Relaxed structures from a DFT study of an adlayer of C2H5 on Pt(111)

They can include metastable forms and reference structures, such as a clean host or a free molecule. Learned potentials proposed many of the starting structures, and made any amorphous part.

A slab (C20H50Pt76), relaxed in rev-vdW-DF2 with the first 38 atoms held:
146
Lattice="12.1874 0 0 -6.0937 10.5546 0 0 0 25" pbc="T T F"
Pt 0 0 6
Pt 4.811 0.555 6
Pt 9.622 1.111 6
Pt 2.245 1.667 6
Pt 7.056 2.222 6
Pt -0.321 2.777 6
Pt 4.49 3.333 6
Pt 9.301 3.889 6
Pt 1.924 4.444 6
Pt 6.735 5 6
Pt -0.641 5.555 6
Pt 4.169 6.111 6
Pt -3.207 6.666 6
Pt 1.604 7.222 6
Pt 6.414 7.777 6
Pt -0.962 8.333 6
Pt 3.849 8.888 6
Pt -3.528 9.444 6
Pt 1.283 9.999 6
Pt 3.207 0.37 8.283
Pt 8.018 0.926 8.283
Pt 0.641 1.481 8.283
Pt 5.452 2.037 8.283
Pt 10.263 2.592 8.283
Pt 2.886 3.148 8.283
Pt 7.697 3.703 8.283
Pt 0.321 4.259 8.283
Pt 5.132 4.814 8.283
Pt -2.245 5.37 8.283
Pt 2.566 5.925 8.283
Pt 7.377 6.481 8.283
Pt 0 7.036 8.283
Pt 4.811 7.592 8.283
Pt -2.566 8.147 8.283
Pt 2.245 8.703 8.283
Pt -5.132 9.258 8.283
Pt -0.321 9.814 8.283
Pt 4.49 10.369 8.283
Pt 1.574 0.175 10.501
Pt 3.886 1.835 10.514
Pt -1.294 4.035 10.525
Pt 3.519 4.624 10.531
Pt 5.769 6.273 10.534
Pt -1.614 6.834 10.514
Pt -4.16 7.921 10.523
Pt -1.889 9.644 10.5
Pt 11.235 1.282 10.606
Pt 8.645 2.378 10.563
Pt 1.245 2.988 10.561
Pt 6.149 3.516 10.568
Pt 8.335 5.208 10.611
Pt 1.015 5.752 10.576
Pt 3.199 7.439 10.632
Pt 0.697 8.515 10.58
Pt 5.421 9.099 10.588
Pt 2.871 10.161 10.638
Pt 6.435 0.72 10.654
Pt 2.256 1.67 12.687
Pt 4.546 3.336 12.735
Pt -0.628 5.53 12.7
Pt -0.917 8.314 12.695
Pt -3.517 9.399 12.678
Pt 9.615 1.094 12.814
Pt 9.281 3.908 12.793
Pt 4.186 6.139 12.784
Pt 6.43 7.784 12.752
Pt 4.769 0.577 12.98
Pt 7.093 2.234 13.016
Pt -0.382 2.806 13.02
Pt 1.975 4.389 12.966
Pt 6.738 5.069 13.015
Pt -6.001 10.543 13.037
Pt -3.159 6.687 13.124
Pt 1.635 7.158 13.123
Pt 3.882 8.938 13.109
Pt 1.216 9.947 13.137
H -2.842 10.075 14.779
C 4.185 0.076 14.935
C 0.729 0.135 15.044
H 1.478 0.938 14.981
C 2.218 3.903 14.981
H 0.43 5.899 14.976
H -1.44 6.441 14.965
H -2.071 8.09 15.024
C 6.87 2.088 15.076
C -0.731 2.77 15.085
H 1.986 2.836 15.052
H 4.309 3.448 15.072
C 6.754 5.119 15.091
C 0.968 6.845 15.097
C -2.355 7.029 15.066
H 5.39 8.453 15.05
H 6.498 1.077 15.152
H 10.782 1.91 15.183
H 0.214 7.629 15.19
C 4.334 8.69 15.151
H -4.215 8.834 15.248
H 2.096 8.886 15.225
C 1.51 9.792 15.229
H -1.147 9.885 15.16
H 8.289 0.076 15.326
H 6.024 2.734 15.301
H -2.228 4.322 15.31
H 7.809 4.92 15.289
H 3.955 5.16 15.327
H 6.159 4.263 15.386
H 3.805 7.754 15.358
H -0.151 0.538 15.54
H 0.237 2.505 15.519
C 3.593 4.149 15.539
H 1.439 4.451 15.517
H 6.786 7.22 15.531
H 8.951 1.875 15.691
H 5.197 6.466 15.73
C -1.324 3.948 15.811
C 6.272 6.313 15.846
H -0.622 4.783 15.918
C -4.794 9.544 15.852
H 10.192 0.173 15.995
H 3.063 1.614 16.01
C 8.011 2.319 16.038
C 3.972 1.011 16.106
H 8.198 3.378 16.233
H 4.806 1.691 16.306
H 2.647 6.082 16.308
C 4.145 9.675 16.3
C -2.926 6.748 16.447
C 1.804 6.771 16.364
H 6.624 8.975 16.379
H -0.123 8.927 16.477
C 0.605 9.751 16.454
H 3.624 3.978 16.634
H -3.267 5.718 16.599
H -4.121 9.946 16.629
H 6.167 0.125 16.677
H -3.726 7.429 16.748
H 2.187 7.737 16.704
H -1.61 3.634 16.834
H 6.465 6.165 16.928
H 3.249 9.473 16.896
H 3.853 0.39 17.014
H 7.766 1.849 17.011
H 4.993 9.585 16.999
H 1.143 6.401 17.172
H -2.09 6.903 17.157
H 1.273 9.58 17.32

A slab (C20H50Pt76), relaxed in rev-vdW-DF2 with the first 38 atoms held:
146
Lattice="12.1874 0 0 -6.0937 10.5546 0 0 0 25" pbc="T T F"
Pt 0 0 6
Pt 4.811 0.555 6
Pt 9.622 1.111 6
Pt 2.245 1.667 6
Pt 7.056 2.222 6
Pt -0.321 2.777 6
Pt 4.49 3.333 6
Pt 9.301 3.889 6
Pt 1.924 4.444 6
Pt 6.735 5 6
Pt -0.641 5.555 6
Pt 4.169 6.111 6
Pt -3.207 6.666 6
Pt 1.604 7.222 6
Pt 6.414 7.777 6
Pt -0.962 8.333 6
Pt 3.849 8.888 6
Pt -3.528 9.444 6
Pt 1.283 9.999 6
Pt 3.207 0.37 8.283
Pt 8.018 0.926 8.283
Pt 0.641 1.481 8.283
Pt 5.452 2.037 8.283
Pt 10.263 2.592 8.283
Pt 2.886 3.148 8.283
Pt 7.697 3.703 8.283
Pt 0.321 4.259 8.283
Pt 5.132 4.814 8.283
Pt -2.245 5.37 8.283
Pt 2.566 5.925 8.283
Pt 7.377 6.481 8.283
Pt 0 7.036 8.283
Pt 4.811 7.592 8.283
Pt -2.566 8.147 8.283
Pt 2.245 8.703 8.283
Pt -5.132 9.258 8.283
Pt -0.321 9.814 8.283
Pt 4.49 10.369 8.283
Pt 11.225 1.295 10.529
Pt 1.318 2.912 10.539
Pt 6.074 3.495 10.545
Pt 8.331 5.161 10.53
Pt 0.933 5.707 10.522
Pt -1.591 6.848 10.534
Pt 3.215 7.389 10.509
Pt 0.653 8.556 10.505
Pt 5.49 9.061 10.507
Pt 1.674 0.166 10.617
Pt 6.389 0.719 10.605
Pt 8.69 2.407 10.602
Pt -1.312 4.095 10.595
Pt 3.554 4.629 10.57
Pt 5.752 6.31 10.589
Pt -4.163 7.988 10.573
Pt -1.935 9.668 10.615
Pt 2.875 10.243 10.556
Pt 3.854 1.843 10.664
Pt -0.316 2.824 12.749
Pt -3.22 6.654 12.734
Pt 1.573 7.224 12.7
Pt -0.921 8.36 12.736
Pt 3.892 8.93 12.679
Pt -6.061 10.544 12.725
Pt 7.067 2.206 12.767
Pt 1.918 4.434 12.769
Pt 6.713 5.027 12.769
Pt 4.493 3.38 12.96
Pt 9.239 3.929 13.049
Pt -0.615 5.575 13.012
Pt 4.104 6.138 13.047
Pt 6.409 7.816 12.967
Pt 1.351 9.944 12.979
Pt 4.755 0.629 13.139
Pt 9.669 1.15 13.08
Pt 2.174 1.662 13.09
Pt -3.435 9.358 13.227
H 2.339 6.794 14.827
H 3.759 7.821 14.903
H 11.264 0.394 14.976
C 10.505 1.182 15.035
H 6.244 1.406 15.035
H -1.135 2.134 14.986
C 4.261 3.523 15.009
C 3.432 6.781 14.968
H -2.751 7.562 14.971
C 6.366 7.632 15.036
H 2.888 9.474 15.009
C 1.827 9.741 15.016
H 1.095 0.44 15.071
C 1.824 1.257 15.112
C 8.878 3.82 15.109
H 3.481 4.275 15.124
C -0.622 5.625 15.101
C -2.767 8.65 15.143
H -1.723 8.983 15.134
H -0.262 10.253 15.126
C 5.416 0.695 15.156
H 3.83 2.558 15.243
H 8.113 3.036 15.182
H 5.812 6.704 15.17
H 7.852 0.225 15.341
H -1.32 4.82 15.307
H 7.408 7.43 15.267
H 2.775 0.818 15.417
H 1.383 4.812 15.365
H 7.605 5.543 15.441
H -1.093 6.584 15.358
H 0.396 8.114 15.431
H 9.807 3.409 15.514
H 5.891 4.808 15.571
H 4.801 9.04 15.639
H 6.266 3.095 15.736
H 0.451 2.817 15.77
C 5.471 3.838 15.842
C 8.458 5.038 15.896
C 0.636 5.406 15.911
C 5.813 8.727 15.916
H 6.445 9.62 15.918
H -2.924 5.77 16.016
C 1.062 8.811 15.958
C 1.355 2.295 16.101
H 1.101 6.341 16.219
H 2.117 3.05 16.33
C 9.809 1.072 16.387
C 3.721 6.283 16.378
C 4.81 0.862 16.544
H 8.861 1.623 16.468
H 1.771 8.213 16.545
C -3.352 8.887 16.536
H 3.22 5.344 16.639
H 4.783 6.184 16.62
H 9.627 0.034 16.693
H 4.114 1.69 16.716
H 0.452 9.367 16.684
H -3.727 9.901 16.722
H 0.387 4.848 16.831
H -4.144 8.181 16.798
H 5.198 3.874 16.915
H 8.152 4.72 16.913
H -1.758 10.501 16.9
H 5.764 8.368 16.963
H 10.492 1.512 17.14
H 1.11 1.782 17.053
H 3.326 7.05 17.071
H 5.664 1.057 17.221
H -2.536 8.706 17.259

A slab (C24H60Pt76), relaxed in rev-vdW-DF2 with the first 38 atoms held:
160
Lattice="12.1874 0 0 -6.0937 10.5546 0 0 0 25" pbc="T T F"
Pt 0 0 6
Pt 4.811 0.555 6
Pt 9.622 1.111 6
Pt 2.245 1.667 6
Pt 7.056 2.222 6
Pt -0.321 2.777 6
Pt 4.49 3.333 6
Pt 9.301 3.889 6
Pt 1.924 4.444 6
Pt 6.735 5 6
Pt -0.641 5.555 6
Pt 4.169 6.111 6
Pt -3.207 6.666 6
Pt 1.604 7.222 6
Pt 6.414 7.777 6
Pt -0.962 8.333 6
Pt 3.849 8.888 6
Pt -3.528 9.444 6
Pt 1.283 9.999 6
Pt 3.207 0.37 8.283
Pt 8.018 0.926 8.283
Pt 0.641 1.481 8.283
Pt 5.452 2.037 8.283
Pt 10.263 2.592 8.283
Pt 2.886 3.148 8.283
Pt 7.697 3.703 8.283
Pt 0.321 4.259 8.283
Pt 5.132 4.814 8.283
Pt -2.245 5.37 8.283
Pt 2.566 5.925 8.283
Pt 7.377 6.481 8.283
Pt 0 7.036 8.283
Pt 4.811 7.592 8.283
Pt -2.566 8.147 8.283
Pt 2.245 8.703 8.283
Pt -5.132 9.258 8.283
Pt -0.321 9.814 8.283
Pt 4.49 10.369 8.283
Pt 1.679 0.243 10.481
Pt 11.144 1.294 10.461
Pt 1.385 2.977 10.542
Pt -1.356 4.057 10.472
Pt 1.015 5.706 10.49
Pt -1.587 6.908 10.477
Pt 3.229 7.339 10.495
Pt -4.162 7.966 10.494
Pt 5.462 9.021 10.468
Pt 2.802 10.235 10.542
Pt 8.285 5.095 10.586
Pt 0.622 8.586 10.586
Pt -1.845 9.693 10.584
Pt 3.911 1.885 10.742
Pt 8.601 2.385 10.745
Pt 5.781 6.258 10.658
Pt 6.401 0.789 10.8
Pt 6.081 3.498 10.763
Pt 3.588 4.61 10.753
Pt 0.024 0.018 12.561
Pt -0.291 2.767 12.606
Pt -0.646 5.539 12.601
Pt 3.808 8.9 12.608
Pt -3.185 6.608 12.667
Pt 1.576 7.252 12.703
Pt -3.393 9.504 12.687
Pt 6.498 7.887 12.894
Pt 2.218 1.785 13.024
Pt 9.645 1.014 13.082
Pt 9.371 3.891 13.102
Pt 1.911 4.563 13.071
Pt 6.78 5.061 13.098
Pt 4.159 6.195 13.139
Pt -0.996 8.265 13.094
Pt 1.212 9.915 13.166
Pt 4.756 0.629 13.287
Pt 7.152 2.157 13.303
Pt 4.538 3.388 13.331
H -3.914 9.164 14.569
H 0.913 0.351 14.668
H -1.016 3.089 14.719
H -0.066 5.04 14.681
H -1.738 6.398 14.702
C -4.707 8.371 14.714
H 4.84 9.981 14.7
H 11.5 1.108 14.779
C 10.639 0.46 14.937
C 1.669 1.094 14.938
C 0.923 4.626 14.938
H -4.124 7.462 14.872
H 4.263 8.074 14.907
C 10.161 3.412 15.018
H 6.094 6.589 14.991
C -1.177 7.308 14.975
H 2.705 7.252 14.969
H 2.849 9.355 14.997
H 2.573 0.533 15.129
H 0.776 3.559 15.072
C 6.528 5.605 15.101
H -0.139 7.006 15.146
C 3.789 7.091 15.055
H 9.598 2.503 15.209
C 1.847 9.75 15.155
C 4.97 0.272 15.349
H 3.166 2.741 15.321
C 7.193 2.712 15.339
H 7.84 3.577 15.253
H 3.426 4.476 15.304
H -0.724 9.818 15.28
H 8.033 0.257 15.364
H 6.172 3.063 15.365
C 3.926 3.513 15.368
H 5.72 4.942 15.38
H 5.799 0.952 15.518
H 8.611 5.782 15.756
C 6.749 8.779 15.975
H 6.501 9.836 15.976
H -2.799 8.226 16.116
H 5.823 8.227 16.149
C 1.204 1.776 16.217
H 0.181 2.162 16.169
H -1.595 5.23 16.212
C 7.605 5.65 16.163
H 1.692 6.277 16.173
H 0.917 8.019 16.159
C -1.885 4.183 16.317
C 1.333 5.25 16.253
C -1.788 7.838 16.254
C 10.337 0.499 16.435
C 1.263 9.035 16.355
C 4.033 0.336 16.544
C 4.106 6.643 16.478
H 1.847 2.585 16.58
H -2.842 10.124 16.56
H 9.412 0.012 16.748
H 3.559 1.3 16.715
C 7.526 2.029 16.651
C 4.621 3.413 16.727
H 5.168 6.627 16.734
H 8.587 1.846 16.79
H 2.084 4.663 16.792
H 7.607 4.751 16.786
H 3.697 5.674 16.753
H 7.421 6.494 16.85
H -1.187 8.594 16.755
H 0.456 9.589 16.846
H 6.988 1.101 16.883
H 10.37 1.51 16.857
H 5.11 2.461 16.927
H -1.076 3.7 16.895
H 9.406 4.132 16.942
H 0.445 5.281 16.908
H -4.787 8.607 16.853
H 5.054 10.501 16.939
H 1.206 1.006 17.012
H 5.337 4.211 16.957
H -1.874 6.995 16.966
H 2.068 8.943 17.109
H 3.632 7.383 17.151
H 4.664 0.145 17.437
H 7.237 2.745 17.445
H 3.815 3.506 17.484

A slab (C24H60Pt76), relaxed in rev-vdW-DF2 with the first 38 atoms held:
160
Lattice="12.1874 0 0 -6.0937 10.5546 0 0 0 25" pbc="T T F"
Pt 0 0 6
Pt 4.811 0.555 6
Pt 9.622 1.111 6
Pt 2.245 1.667 6
Pt 7.056 2.222 6
Pt -0.321 2.777 6
Pt 4.49 3.333 6
Pt 9.301 3.889 6
Pt 1.924 4.444 6
Pt 6.735 5 6
Pt -0.641 5.555 6
Pt 4.169 6.111 6
Pt -3.207 6.666 6
Pt 1.604 7.222 6
Pt 6.414 7.777 6
Pt -0.962 8.333 6
Pt 3.849 8.888 6
Pt -3.528 9.444 6
Pt 1.283 9.999 6
Pt 3.207 0.37 8.283
Pt 8.018 0.926 8.283
Pt 0.641 1.481 8.283
Pt 5.452 2.037 8.283
Pt 10.263 2.592 8.283
Pt 2.886 3.148 8.283
Pt 7.697 3.703 8.283
Pt 0.321 4.259 8.283
Pt 5.132 4.814 8.283
Pt -2.245 5.37 8.283
Pt 2.566 5.925 8.283
Pt 7.377 6.481 8.283
Pt 0 7.036 8.283
Pt 4.811 7.592 8.283
Pt -2.566 8.147 8.283
Pt 2.245 8.703 8.283
Pt -5.132 9.258 8.283
Pt -0.321 9.814 8.283
Pt 4.49 10.369 8.283
Pt 1.67 0.236 10.472
Pt 11.156 1.302 10.464
Pt 1.383 2.965 10.543
Pt -1.369 4.063 10.487
Pt 1.003 5.695 10.491
Pt -1.605 6.889 10.479
Pt 3.245 7.334 10.491
Pt -4.18 7.935 10.502
Pt 0.661 8.583 10.539
Pt 5.468 9.011 10.467
Pt -1.842 9.691 10.543
Pt 8.273 5.1 10.606
Pt 2.835 10.255 10.553
Pt 3.916 1.873 10.732
Pt 3.591 4.59 10.737
Pt 5.778 6.236 10.683
Pt 6.433 0.787 10.785
Pt 8.608 2.414 10.778
Pt 6.092 3.487 10.778
Pt -0.301 2.773 12.607
Pt -0.665 5.548 12.644
Pt 3.847 8.907 12.623
Pt -6.058 10.551 12.566
Pt -3.199 6.607 12.715
Pt 1.598 7.229 12.67
Pt -3.441 9.463 12.653
Pt 6.449 7.858 12.936
Pt -0.983 8.289 12.87
Pt 2.224 1.722 13.037
Pt 1.847 4.518 13.004
Pt 9.68 1.114 13.072
Pt 4.138 6.132 13.117
Pt 1.307 9.904 13.134
Pt 4.786 0.516 13.177
Pt 9.313 3.895 13.214
Pt 6.795 5.037 13.174
Pt 4.632 3.309 13.285
Pt 7.14 2.093 13.402
H -0.617 1.402 14.738
H -4.159 9.132 14.655
H 4.992 10.251 14.702
H 0.93 0.325 14.766
H -1.163 4.767 14.835
C 7.276 8.332 14.832
C 10.726 0.722 14.882
H 0.382 3.623 14.912
H 0.122 7.284 14.899
H 2.673 7.258 14.891
C -0.772 7.909 14.881
H 3.024 9.314 14.946
C 1.74 1.024 14.989
H -1.337 3.018 14.964
C 1.224 4.309 14.994
C 3.725 6.979 15.041
H 7.852 7.421 14.973
H 4.31 7.908 14.969
H 2.63 0.423 15.116
C -1.857 3.964 15.106
H 6.023 6.498 15.074
C 2.022 9.713 15.123
H 3.645 4.426 15.241
C 6.454 5.512 15.178
H -2.208 6.338 15.225
H 5.997 0.052 15.301
H 8.23 0.222 15.303
C 4.989 0.455 15.267
H 3.312 2.669 15.255
H 2.062 3.724 15.339
H -0.516 8.879 15.276
H 5.078 1.518 15.428
H 8.309 2.956 15.44
C 4.074 3.436 15.357
H 5.631 4.842 15.38
C 7.335 2.474 15.485
H 6.581 3.251 15.509
C -1.877 7.282 15.669
H -2.751 7.928 15.75
C 0.913 5.36 16.03
H -0.123 5.697 16.016
H 1.553 6.237 15.969
H 8.341 6.061 16.145
C 6.54 8.684 16.11
H -2.68 9.639 16.069
H 6.05 9.659 16.084
C 10.306 0.825 16.334
C 1.398 1.688 16.316
H 0.474 2.277 16.309
C 7.42 5.51 16.33
H 1.315 7.974 16.305
H 5.794 7.942 16.41
C 1.481 9.049 16.379
C -1.947 10.386 16.381
C 3.881 6.443 16.459
H 9.727 1.719 16.55
C -2.121 4.092 16.608
H 2.187 2.317 16.744
H 7.685 4.508 16.662
H 3.263 5.574 16.688
H -1.529 7.094 16.705
H 3.671 10.501 16.695
C 7.244 1.688 16.791
C 4.625 3.328 16.779
H 4.905 6.202 16.752
H 0.572 9.504 16.785
H -2.302 5.114 16.946
H -4.9 8.725 16.927
H 3.601 0.595 16.952
H 1.246 0.862 17.037
H 11.217 0.895 16.951
H 8.044 0.977 16.978
H 6.304 1.167 16.972
H 9.273 3.462 17.02
H 5.497 3.943 17.028
H 1.081 4.914 17.031
H 4.826 2.309 17.11
H -1.187 3.757 17.097
H 3.542 7.25 17.136
H -1.289 9.87 17.102
H 6.93 6.008 17.191
H 2.254 9.185 17.161
H 3.81 3.7 17.431
H 7.319 2.449 17.593

A slab (C24H60Pt76), relaxed in rev-vdW-DF2 with the first 38 atoms held:
160
Lattice="12.1874 0 0 -6.0937 10.5546 0 0 0 25" pbc="T T F"
Pt 0 0 6
Pt 4.811 0.555 6
Pt 9.622 1.111 6
Pt 2.245 1.667 6
Pt 7.056 2.222 6
Pt -0.321 2.777 6
Pt 4.49 3.333 6
Pt 9.301 3.889 6
Pt 1.924 4.444 6
Pt 6.735 5 6
Pt -0.641 5.555 6
Pt 4.169 6.111 6
Pt -3.207 6.666 6
Pt 1.604 7.222 6
Pt 6.414 7.777 6
Pt -0.962 8.333 6
Pt 3.849 8.888 6
Pt -3.528 9.444 6
Pt 1.283 9.999 6
Pt 3.207 0.37 8.283
Pt 8.018 0.926 8.283
Pt 0.641 1.481 8.283
Pt 5.452 2.037 8.283
Pt 10.263 2.592 8.283
Pt 2.886 3.148 8.283
Pt 7.697 3.703 8.283
Pt 0.321 4.259 8.283
Pt 5.132 4.814 8.283
Pt -2.245 5.37 8.283
Pt 2.566 5.925 8.283
Pt 7.377 6.481 8.283
Pt 0 7.036 8.283
Pt 4.811 7.592 8.283
Pt -2.566 8.147 8.283
Pt 2.245 8.703 8.283
Pt -5.132 9.258 8.283
Pt -0.321 9.814 8.283
Pt 4.49 10.369 8.283
Pt 1.67 0.249 10.475
Pt 11.154 1.293 10.47
Pt 1.376 2.977 10.549
Pt -1.367 4.055 10.483
Pt 1 5.702 10.489
Pt -1.597 6.889 10.473
Pt 3.248 7.333 10.484
Pt -4.165 7.946 10.497
Pt 0.656 8.588 10.537
Pt 5.479 9.023 10.476
Pt 2.824 10.245 10.541
Pt 8.274 5.08 10.604
Pt -1.852 9.7 10.55
Pt 3.91 1.887 10.741
Pt 5.783 6.239 10.668
Pt 6.418 0.785 10.789
Pt 8.607 2.385 10.777
Pt 6.078 3.49 10.793
Pt 3.58 4.607 10.757
Pt 0.068 0.021 12.595
Pt -0.309 2.768 12.62
Pt -0.684 5.553 12.633
Pt 3.824 8.898 12.598
Pt -3.194 6.594 12.69
Pt 1.606 7.251 12.664
Pt -3.434 9.503 12.666
Pt 6.484 7.857 12.899
Pt -0.976 8.3 12.868
Pt 2.198 1.771 13.049
Pt 1.863 4.557 13.046
Pt 9.695 1.017 13.095
Pt 4.158 6.198 13.147
Pt 4.8 0.547 13.198
Pt 9.351 3.883 13.171
Pt 6.768 5.037 13.163
Pt 1.281 9.936 13.169
Pt 7.134 2.162 13.334
Pt 4.474 3.366 13.335
H -3.895 9.007 14.546
H -0.198 5.168 14.629
H -0.481 0.883 14.712
C -4.745 8.287 14.73
H 4.791 9.871 14.712
H -1.108 2.994 14.798
C 10.741 0.388 14.902
C 0.787 4.699 14.869
H -4.233 7.342 14.906
H 0.23 7.283 14.875
C -0.692 7.875 14.862
H 4.336 8.071 14.901
H 1.651 0.231 14.977
H 0.558 3.649 15.035
H 2.736 7.33 14.962
H 2.906 9.339 15.028
C 1.951 1.273 15.08
C 10.079 3.332 15.101
H 6.049 6.517 15.068
C 3.807 7.123 15.073
H 9.478 2.435 15.219
C 6.483 5.533 15.181
H -2.087 6.273 15.157
C 1.918 9.761 15.193
C 4.944 0.447 15.293
H 3 1.298 15.334
H 2.82 3.32 15.264
H 3.727 4.801 15.288
H -0.464 8.852 15.256
H 5.976 0.126 15.374
H 8.136 0.273 15.364
C 7.09 2.649 15.392
H 6.072 3.017 15.408
H 7.751 3.508 15.36
C 3.821 3.72 15.352
H 5.679 4.86 15.44
H 4.935 1.514 15.481
C -1.764 7.198 15.65
H -2.643 7.823 15.801
H 8.553 5.57 15.902
H -5.669 9.838 15.923
H -2.885 9.757 15.918
H 1.624 6.343 16.038
C 6.761 8.779 15.985
H 0.132 2.083 16.071
C 1.192 1.885 16.244
C 1.248 5.328 16.158
H 5.843 8.242 16.234
C 7.532 5.564 16.277
C -2.015 10.274 16.327
C 10.436 0.528 16.392
H 1.262 8.032 16.422
C -1.973 3.997 16.466
H -1.666 5.04 16.467
C 4.079 6.728 16.528
C 1.379 9.117 16.465
H 1.647 2.8 16.636
C 7.357 1.908 16.687
C 4.351 3.375 16.747
H 2.018 4.739 16.663
H -1.374 6.958 16.66
H 3.464 10.525 16.716
H 8.393 1.603 16.836
H 10.35 1.555 16.751
H 5.126 6.529 16.773
H -4.735 8.657 16.842
H 11.283 0.092 16.946
H 6.706 1.051 16.884
H 0.391 5.38 16.852
H 3.499 5.881 16.893
H 7.413 6.468 16.898
H -1.438 9.524 16.886
H 0.447 9.539 16.855
H 4.495 2.311 16.964
H -1.177 3.457 17.01
H 5.27 3.902 17.033
H 7.434 4.71 16.959
H 3.688 0.429 17.075
H 1.237 1.148 17.069
H 9.306 3.906 17.07
H 3.773 7.599 17.14
H 2.134 9.308 17.251
H 7.138 2.635 17.494
H 3.577 3.715 17.462

A slab (C24H60Pt76), relaxed in rev-vdW-DF2 with the first 38 atoms held:
160
Lattice="12.1874 0 0 -6.0937 10.5546 0 0 0 25" pbc="T T F"
Pt 0 0 6
Pt 4.811 0.555 6
Pt 9.622 1.111 6
Pt 2.245 1.667 6
Pt 7.056 2.222 6
Pt -0.321 2.777 6
Pt 4.49 3.333 6
Pt 9.301 3.889 6
Pt 1.924 4.444 6
Pt 6.735 5 6
Pt -0.641 5.555 6
Pt 4.169 6.111 6
Pt -3.207 6.666 6
Pt 1.604 7.222 6
Pt 6.414 7.777 6
Pt -0.962 8.333 6
Pt 3.849 8.888 6
Pt -3.528 9.444 6
Pt 1.283 9.999 6
Pt 3.207 0.37 8.283
Pt 8.018 0.926 8.283
Pt 0.641 1.481 8.283
Pt 5.452 2.037 8.283
Pt 10.263 2.592 8.283
Pt 2.886 3.148 8.283
Pt 7.697 3.703 8.283
Pt 0.321 4.259 8.283
Pt 5.132 4.814 8.283
Pt -2.245 5.37 8.283
Pt 2.566 5.925 8.283
Pt 7.377 6.481 8.283
Pt 0 7.036 8.283
Pt 4.811 7.592 8.283
Pt -2.566 8.147 8.283
Pt 2.245 8.703 8.283
Pt -5.132 9.258 8.283
Pt -0.321 9.814 8.283
Pt 4.49 10.369 8.283
Pt 1.671 0.247 10.476
Pt 11.142 1.296 10.465
Pt -1.36 4.052 10.476
Pt 1.012 5.71 10.486
Pt -1.586 6.906 10.476
Pt 3.23 7.346 10.496
Pt -4.164 7.967 10.494
Pt 5.463 9.024 10.473
Pt 2.798 10.247 10.538
Pt 1.388 2.972 10.552
Pt 8.285 5.1 10.582
Pt 0.62 8.592 10.593
Pt -1.843 9.697 10.559
Pt 6.082 3.498 10.748
Pt 3.592 4.62 10.736
Pt 5.781 6.264 10.659
Pt 6.395 0.796 10.808
Pt 3.903 1.885 10.77
Pt 8.597 2.396 10.771
Pt 0.032 0.013 12.572
Pt -0.296 2.767 12.614
Pt -0.654 5.54 12.601
Pt 3.804 8.927 12.603
Pt -3.192 6.609 12.664
Pt 1.582 7.258 12.7
Pt -3.382 9.523 12.656
Pt 6.5 7.874 12.909
Pt 1.899 4.542 13.015
Pt 9.668 1.058 13.087
Pt 2.192 1.722 13.088
Pt 6.764 5.046 13.081
Pt -0.995 8.248 13.083
Pt 9.363 3.915 13.157
Pt 4.152 6.203 13.174
Pt 1.216 9.936 13.161
Pt 4.811 0.65 13.281
Pt 7.188 2.184 13.336
Pt 4.487 3.446 13.284
H -4.036 9.235 14.514
H -0.076 5.051 14.652
H -1.855 6.43 14.707
H 4.356 8.185 14.735
C -4.705 8.36 14.726
H 4.925 10.097 14.697
H -0.665 1.238 14.787
H -1.095 3.064 14.772
H -4.024 7.513 14.838
H 0.913 0.311 14.851
C 10.679 0.563 14.933
C 0.927 4.646 14.868
H 2.763 7.428 14.927
C -1.255 7.311 14.991
C 3.84 7.252 15.025
H 2.875 9.394 14.983
C 1.682 1.061 15.05
C 10.136 3.503 15.091
H 0.776 3.588 15.071
C 6.54 5.551 15.081
H 6.199 6.58 15.068
H -0.229 6.962 15.145
H -2.276 9.773 15.122
C 1.877 9.797 15.139
H 2.878 3.584 15.204
H 8.084 0.301 15.34
H 2.586 0.512 15.284
H 3.897 2.173 15.328
H 9.474 2.673 15.318
C 3.905 3.255 15.311
H -0.549 9.866 15.291
C -1.452 10.467 15.286
H 5.915 1.754 15.42
C 6.824 2.342 15.402
H 6.537 3.382 15.378
H 5.682 4.951 15.365
H 8.549 5.998 15.783
H 1.579 6.429 15.919
C 7.681 5.379 16.03
H 5.808 9.078 15.972
H 8.017 4.349 16.056
C 1.461 5.356 16.08
H 0.81 8.126 16.097
C 6.819 8.674 16.062
H 0.24 2.24 16.236
H -1.346 5.301 16.173
C 1.254 1.83 16.29
C -1.807 7.818 16.318
H -2.787 8.299 16.26
C 1.265 9.09 16.332
C 10.356 0.59 16.423
C -1.745 4.303 16.35
H 2.417 4.957 16.416
C 4.155 7.046 16.507
H 1.931 2.635 16.592
C 4.425 3.766 16.643
H -4.773 9.424 16.609
C 4.466 0.525 16.68
C 7.574 2.079 16.699
H 5.131 6.608 16.727
H 6.773 7.784 16.699
H 3.437 10.501 16.737
H 3.564 1.124 16.83
H 10.189 1.593 16.826
H 8.543 2.569 16.803
H 4.374 4.844 16.764
H -1.124 8.486 16.842
H 11.257 0.21 16.937
H 5.432 3.448 16.916
H -0.953 3.757 16.894
H 0.749 5.23 16.916
H 0.527 9.699 16.867
H 7.696 1.026 16.963
H 5.315 1.112 17.04
H 9.602 4.396 17.045
H 3.388 6.476 17.036
H -1.939 6.94 16.976
H 4.166 8.049 16.971
H 1.24 1.104 17.127
H 7.359 5.649 17.059
H 2.071 8.879 17.059
H 3.757 3.338 17.418
H -1.727 10.228 17.377
H 6.952 2.515 17.506
